Relaxed structures: Pm-3m MgAg(100) on P63/mmc Ru(0001)

3 cells of MgAg(100) on 5 of Ru(0001), with [011] along [1-100]; the film is strained by +0.6% and −3.2% in the plane and +2.3% along its normal. The learned potential PET-MAD placed the film on the substrate, for up to three pairs of terminations. DFT then relaxed up to 6 Å on each side of the interface, with the rest of the substrate held and the rest of the film rigid, and the same atoms of each slab alone.

The interface (12 Ag, 12 Mg and 30 Ru atoms), relaxed in r2SCAN+rVV10:
54
Lattice="0 4.6751 0 -6.7479 -2.3375 0 0 0 38.4" pbc="T T F"
Ru -6.747 -0.78 6.964
Ru -4.048 -0.78 6.964
Ru -5.397 1.557 6.964
Ru -2.698 1.557 6.964
Ru -1.349 3.895 6.964
Ru -5.398 -1.558 9.016
Ru -4.049 0.779 9.016
Ru -1.349 0.779 9.016
Ru -2.699 3.117 9.016
Ru 0 3.117 9.016
Ru -4.049 -0.78 11.168
Ru -5.399 1.557 11.168
Ru -2.7 1.557 11.168
Ru -0.001 1.557 11.168
Ru -1.35 3.895 11.168
Ru -5.396 -1.559 13.323
Ru -4.051 0.779 13.324
Ru -1.355 0.776 13.324
Ru -2.706 3.116 13.323
Ru -0.001 3.114 13.325
Ru 0 1.544 15.432
Ru -5.399 1.558 15.444
Ru -2.702 1.557 15.444
Ru -1.352 3.882 15.431
Ru -4.051 -0.772 15.45
Ru -5.406 -1.559 17.51
Ru -1.333 0.737 17.491
Ru -4.051 0.809 17.519
Ru -2.693 3.112 17.508
Ru -0.025 3.076 17.493
Mg -4.007 -0.558 19.828
Mg -6.249 1.926 19.839
Mg -1.746 1.95 19.838
Ag -6.248 -0.43 21.561
Ag -1.753 -0.415 21.557
Ag -3.999 1.815 21.555
Mg -4 -0.482 23.202
Mg -6.25 1.89 23.201
Mg -1.751 1.896 23.201
Ag -6.249 -0.457 24.877
Ag -1.751 -0.457 24.877
Ag -4 1.88 24.877
Mg -4 -0.457 26.558
Mg -6.249 1.88 26.558
Mg -1.751 1.88 26.558
Ag -6.252 -0.456 28.213
Ag -1.753 -0.456 28.213
Ag -4.002 1.881 28.213
Mg -4.003 -0.46 29.91
Mg -6.252 1.878 29.91
Mg -1.753 1.878 29.91
Ag -6.253 -0.458 31.51
Ag -1.754 -0.458 31.51
Ag -4.004 1.879 31.51

The strained slab of Pm-3m MgAg(100) alone (12 Ag and 12 Mg atoms), relaxed in r2SCAN+rVV10:
24
Lattice="0 4.6751 0 -6.7479 -2.3375 0 0 0 25.6" pbc="T T F"
Mg -4.002 -0.472 6.952
Mg -6.251 1.86 6.952
Mg -1.752 1.864 6.952
Ag -6.251 -0.478 8.555
Ag -1.753 -0.473 8.556
Ag -4.001 1.867 8.554
Mg -4.001 -0.473 10.27
Mg -6.25 1.862 10.27
Mg -1.752 1.864 10.27
Ag -6.25 -0.474 11.951
Ag -1.752 -0.474 11.951
Ag -4.001 1.864 11.951
Mg -4.001 -0.474 13.633
Mg -6.25 1.864 13.633
Mg -1.752 1.864 13.633
Ag -6.253 -0.473 15.287
Ag -1.754 -0.473 15.287
Ag -4.003 1.865 15.287
Mg -4.004 -0.476 16.984
Mg -6.253 1.861 16.984
Mg -1.754 1.861 16.984
Ag -6.254 -0.475 18.584
Ag -1.755 -0.475 18.584
Ag -4.005 1.863 18.584

The interface (12 Ag, 12 Mg and 30 Ru atoms), relaxed in r2SCAN+rVV10:
54
Lattice="0 4.6751 0 -6.7479 -2.3375 0 0 0 38.4" pbc="T T F"
Ru -6.747 -0.78 7.056
Ru -4.048 -0.78 7.056
Ru -5.397 1.557 7.056
Ru -2.698 1.557 7.056
Ru -1.349 3.895 7.056
Ru -5.398 -1.558 9.108
Ru -4.049 0.779 9.108
Ru -1.349 0.779 9.108
Ru -2.699 3.117 9.108
Ru 0 3.117 9.108
Ru -4.049 -0.78 11.259
Ru -5.399 1.557 11.259
Ru -2.7 1.557 11.259
Ru -0.001 1.557 11.259
Ru -1.35 3.895 11.259
Ru -5.404 -1.559 13.411
Ru -4.057 0.778 13.414
Ru -1.348 0.779 13.415
Ru -2.703 3.117 13.413
Ru 0 3.115 13.412
Ru -4.052 -0.785 15.534
Ru -2.7 1.546 15.523
Ru -5.4 1.567 15.542
Ru 0 1.568 15.541
Ru -1.349 3.89 15.536
Ru -5.409 -1.538 17.591
Ru -6.74 0.8 17.591
Ru -4.018 0.756 17.58
Ru -1.375 0.763 17.578
Ru -2.703 3.091 17.569
Ag -2.66 -0.269 19.927
Ag -4.949 1.825 19.931
Ag -0.373 1.799 19.93
Mg -2.66 1.987 21.444
Mg -4.9 -0.481 21.471
Mg -0.42 4.181 21.476
Ag -2.662 -0.394 23.105
Ag -4.906 1.873 23.105
Ag -0.412 1.864 23.104
Mg -4.909 -0.444 24.792
Mg -2.659 1.893 24.792
Mg -0.41 4.231 24.792
Ag -2.659 -0.444 26.473
Ag -4.909 1.893 26.473
Ag -0.41 1.893 26.473
Mg -4.91 -0.446 28.114
Mg -2.661 1.892 28.114
Mg -0.411 4.229 28.114
Ag -2.661 -0.446 29.811
Ag -4.91 1.892 29.811
Ag -0.412 1.892 29.811
Mg -4.911 -0.447 31.398
Mg -2.662 1.891 31.398
Mg -0.413 4.229 31.398

The strained slab of Pm-3m MgAg(100) alone (12 Ag and 12 Mg atoms), relaxed in r2SCAN+rVV10:
24
Lattice="0 4.6751 0 -6.7479 -2.3375 0 0 0 25.6" pbc="T T F"
Ag -2.653 -0.443 6.981
Ag -4.902 1.895 6.981
Ag -0.403 1.895 6.981
Mg -4.902 -0.443 8.585
Mg -2.652 1.895 8.585
Mg -0.403 4.232 8.585
Ag -2.652 -0.442 10.319
Ag -4.902 1.895 10.319
Ag -0.403 1.895 10.319
Mg -4.901 -0.442 11.973
Mg -2.652 1.895 11.973
Mg -0.402 4.233 11.973
Ag -2.652 -0.442 13.654
Ag -4.901 1.895 13.654
Ag -0.402 1.895 13.654
Mg -4.902 -0.444 15.295
Mg -2.653 1.894 15.295
Mg -0.404 4.231 15.295
Ag -2.654 -0.443 16.992
Ag -4.903 1.894 16.992
Ag -0.404 1.894 16.992
Mg -4.904 -0.444 18.579
Mg -2.654 1.893 18.579
Mg -0.405 4.231 18.579
